Relaxed structures from a DFT study of these cases:
- MoCl5 adsorbed on a full inhibitor layer of butanal (bound by butanal → C4H7O* + ½ H2; 5.6 per nm²) on bare TiN(100)
- the reaction MoCl5 → MoCl4* + Cl* at a full inhibitor layer of butanal (bound by butanal → C4H7O* + ½ H2; 5.6 per nm²) on bare TiN(100)
- the reaction [C4H7O]* + MoCl5 → Cl* + [C4H7O]MoCl4* at a full inhibitor layer of butanal (bound by butanal → C4H7O* + ½ H2; 5.6 per nm²) on bare TiN(100)
- MoCl5 adsorbed on a full inhibitor layer of butanal (bound by butanal → C4H7O* + ½ H2; 5.6 per nm²), less one molecule per cell, on bare TiN(100)
- the reaction MoCl5 → MoCl4* + Cl* at a full inhibitor layer of butanal (bound by butanal → C4H7O* + ½ H2; 5.6 per nm²), less one molecule per cell, on bare TiN(100)
- the reaction [C4H7O]* + MoCl5 → Cl* + [C4H7O]MoCl4* at a full inhibitor layer of butanal (bound by butanal → C4H7O* + ½ H2; 5.6 per nm²), less one molecule per cell, on bare TiN(100)

They can include metastable forms and reference structures, such as a clean host or a free molecule. Learned potentials proposed many of the starting structures, and made any amorphous part.

A slab (C36Cl5H63MoN80O9Ti80, net moment 1.1 μB), relaxed in r2SCAN+rVV10 with the first 80 atoms held:
274
Lattice="13.3585 0 0 0 13.3585 0 0 0 27.5" pbc="T T F"
N 0 0 6
N 6.679 0 6
Ti 4.676 0.668 6
Ti 11.355 0.668 6
N 2.672 1.336 6
N 9.351 1.336 6
Ti 0.668 2.004 6
Ti 7.347 2.004 6
N 5.343 2.672 6
N 12.023 2.672 6
Ti 3.34 3.34 6
Ti 10.019 3.34 6
N 1.336 4.008 6
N 8.015 4.008 6
Ti 6.011 4.676 6
Ti 12.691 4.676 6
N 4.008 5.343 6
N 10.687 5.343 6
Ti 2.004 6.011 6
Ti 8.683 6.011 6
N 0 6.679 6
N 6.679 6.679 6
Ti 4.676 7.347 6
Ti 11.355 7.347 6
N 2.672 8.015 6
N 9.351 8.015 6
Ti 0.668 8.683 6
Ti 7.347 8.683 6
N 5.343 9.351 6
N 12.023 9.351 6
Ti 3.34 10.019 6
Ti 10.019 10.019 6
N 1.336 10.687 6
N 8.015 10.687 6
Ti 6.011 11.355 6
Ti 12.691 11.355 6
N 4.008 12.023 6
N 10.687 12.023 6
Ti 2.004 12.691 6
Ti 8.683 12.691 6
Ti 0 0 8.112
Ti 6.679 0 8.112
N 4.676 0.668 8.112
N 11.355 0.668 8.112
Ti 2.672 1.336 8.112
Ti 9.351 1.336 8.112
N 0.668 2.004 8.112
N 7.347 2.004 8.112
Ti 5.343 2.672 8.112
Ti 12.023 2.672 8.112
N 3.34 3.34 8.112
N 10.019 3.34 8.112
Ti 1.336 4.008 8.112
Ti 8.015 4.008 8.112
N 6.011 4.676 8.112
N 12.691 4.676 8.112
Ti 4.008 5.343 8.112
Ti 10.687 5.343 8.112
N 2.004 6.011 8.112
N 8.683 6.011 8.112
Ti 0 6.679 8.112
Ti 6.679 6.679 8.112
N 4.676 7.347 8.112
N 11.355 7.347 8.112
Ti 2.672 8.015 8.112
Ti 9.351 8.015 8.112
N 0.668 8.683 8.112
N 7.347 8.683 8.112
Ti 5.343 9.351 8.112
Ti 12.023 9.351 8.112
N 3.34 10.019 8.112
N 10.019 10.019 8.112
Ti 1.336 10.687 8.112
Ti 8.015 10.687 8.112
N 6.011 11.355 8.112
N 12.691 11.355 8.112
Ti 4.008 12.023 8.112
Ti 10.687 12.023 8.112
N 2.004 12.691 8.112
N 8.683 12.691 8.112
N 6.675 -0.001 10.239
Ti 4.654 0.662 10.232
Ti 11.375 0.668 10.227
N 2.674 1.339 10.248
Ti 0.688 1.989 10.232
Ti 7.338 2.028 10.216
N 12.025 2.672 10.238
Ti 3.339 3.335 10.243
Ti 9.998 3.355 10.212
Ti 6.013 4.646 10.216
Ti 12.685 4.68 10.227
N 4.016 5.342 10.24
Ti 2.023 5.997 10.224
Ti 8.712 6.006 10.218
N -0.001 6.679 10.244
Ti 4.662 7.363 10.221
Ti 11.334 7.361 10.227
Ti 0.656 8.679 10.221
Ti 7.372 8.719 10.225
Ti 3.365 10.036 10.213
Ti 10.024 9.997 10.231
N 1.337 10.689 10.227
Ti 6.001 11.332 10.224
Ti 12.681 11.36 10.222
N 10.683 12.02 10.239
Ti 2.001 12.71 10.233
Ti 8.679 12.666 10.222
N 0.001 -0.001 10.262
N 9.35 1.331 10.257
N 5.336 2.664 10.27
N 1.335 4.005 10.27
N 8.014 4.013 10.263
N 10.694 5.348 10.26
N 6.685 6.682 10.254
N 2.667 8.02 10.257
N 9.348 8.012 10.27
N 5.351 9.347 10.261
N 12.022 9.351 10.265
N 8.017 10.69 10.269
N 4.007 12.028 10.257
Ti 12.04 2.661 12.221
Ti 0.014 6.681 12.228
Ti 6.673 6.669 12.225
N 3.325 10.04 12.244
Ti 1.319 10.692 12.194
Ti 10.688 12.039 12.222
Ti 6.672 13.352 12.21
N 4.69 0.652 12.301
N 11.341 0.675 12.349
Ti 9.33 1.338 12.306
N 0.65 2.001 12.311
N 7.327 1.988 12.277
N 3.335 3.346 12.309
N 10.045 3.332 12.262
N 6.046 4.672 12.292
N 12.7 4.674 12.302
Ti 4.002 5.341 12.333
N 2.006 6.03 12.33
N 8.669 5.991 12.294
N 4.683 7.344 12.28
N 11.37 7.347 12.305
Ti 2.68 8.004 12.335
N 0.672 8.688 12.334
N 7.336 8.678 12.292
N 10.024 10.035 12.316
N 6.008 11.362 12.323
N 12.689 11.357 12.301
N 1.994 12.672 12.311
N 8.684 12.704 12.33
Ti 2.666 1.337 12.359
Ti 1.341 4.032 12.425
Ti 5.344 9.352 12.44
Ti 5.35 2.673 12.471
Ti 8.01 4.019 12.468
Ti 10.687 5.33 12.526
Ti 9.359 8.022 12.534
Ti 12.036 9.35 12.58
Ti 8.016 10.704 12.588
Ti 4.003 12.011 12.591
Ti 13.349 13.349 12.621
O 8.259 3.66 14.319
O 10.826 5.288 14.349
O 9.154 7.882 14.329
O 5.102 9.148 14.339
H 2.454 9.41 14.337
O 5.227 2.694 14.438
O 11.998 9.39 14.393
O 7.925 10.741 14.395
O 3.907 11.902 14.4
O 13.272 13.293 14.406
Cl 2.685 1.308 14.738
Cl 4.307 5.411 14.684
H 7.545 1.165 14.752
C 9.01 2.665 14.757
Cl 1.316 4.159 14.83
C 2.84 8.508 14.8
C 8.605 1.373 14.896
H 10.035 2.943 15.028
H 7.227 8.017 15.026
C 4.2 8.471 14.989
H 12.377 6.436 15.057
H 9.303 12.727 15.11
C 8.184 7.511 15.182
C 11.692 5.619 15.307
H 0.898 7.806 15.304
H 2.096 11.502 15.287
H 6.257 11.317 15.437
H 10.86 10.708 15.484
C 7.226 10.826 15.537
C 3.138 11.768 15.486
C 9.414 0.338 15.611
H 10.473 0.604 15.581
H 12.851 2.17 15.617
C 11.501 9.824 15.555
C 12.995 0.095 15.706
C 5.746 2.991 15.668
H 6.463 3.799 15.743
C 1.912 7.759 15.721
H 4.601 7.79 15.746
H 2.192 6.704 15.76
Mo 3.682 3.278 15.918
C 8.377 6.641 16.178
H 5.165 1.04 16.299
C 12.754 1.29 16.253
H 9.365 6.208 16.298
H 12.969 12.522 16.269
C 11.757 5.025 16.504
C 5.378 2.048 16.658
H 11.04 4.24 16.737
H 12.364 8.336 16.736
C 11.74 9.227 16.727
H 8.604 9.787 16.71
C 7.645 10.299 16.692
C 3.553 11.998 16.734
H 4.582 12.311 16.884
H 6.393 6.796 16.95
C 8.955 0.191 17.063
H 7.107 5.213 17.124
H 0.075 6.153 17.121
C 1.912 8.335 17.137
H 1.589 9.378 17.141
H 7.888 13.324 17.112
C 7.333 6.284 17.177
C 12.789 5.366 17.521
H 9.133 1.114 17.619
Cl 2.38 2.274 17.637
Cl 3.945 4.963 17.597
H 2.918 8.284 17.557
H 1.692 11.527 17.636
H 9.486 12.736 17.559
C 12.366 1.521 17.673
H 11.356 1.957 17.689
H 0.093 4.505 17.675
H 1.254 7.771 17.801
H 5.912 10.888 17.771
C 6.808 10.284 17.927
H 10.625 10.627 17.872
C 2.66 11.951 17.925
H 7.004 2.247 18.021
C 11.194 9.704 18.028
C 5.91 2.157 18.068
H 13.021 2.298 18.08
H 6.446 9.259 18.09
H 11.752 12.862 18.212
H 2.458 12.983 18.239
H 10.477 8.965 18.411
H 5.936 0.03 18.5
H 5.546 3.073 18.537
C 12.412 0.297 18.572
C 7.782 6.598 18.607
H 0.068 13.254 18.622
H 11.56 6.675 18.746
H 8.002 7.661 18.725
H 13.008 10.666 18.743
H 3.477 10.147 18.835
C 5.534 0.955 18.923
C 12.192 5.791 18.862
H 8.69 6.044 18.857
H 4.449 0.858 18.985
C 12.282 9.923 19.08
C 3.252 11.18 19.105
H 7.87 11.776 19.105
C 7.543 10.738 19.188
H 11.572 4.995 19.282
H 7.006 6.324 19.324
H 12.823 8.995 19.276
H 8.428 10.123 19.368
H 4.178 11.65 19.445
H 12.1 0.551 19.586
H 12.977 6.018 19.585
H 5.928 1.054 19.936
H 2.558 11.169 19.948
H 11.852 10.268 20.022
H 6.896 10.656 20.063
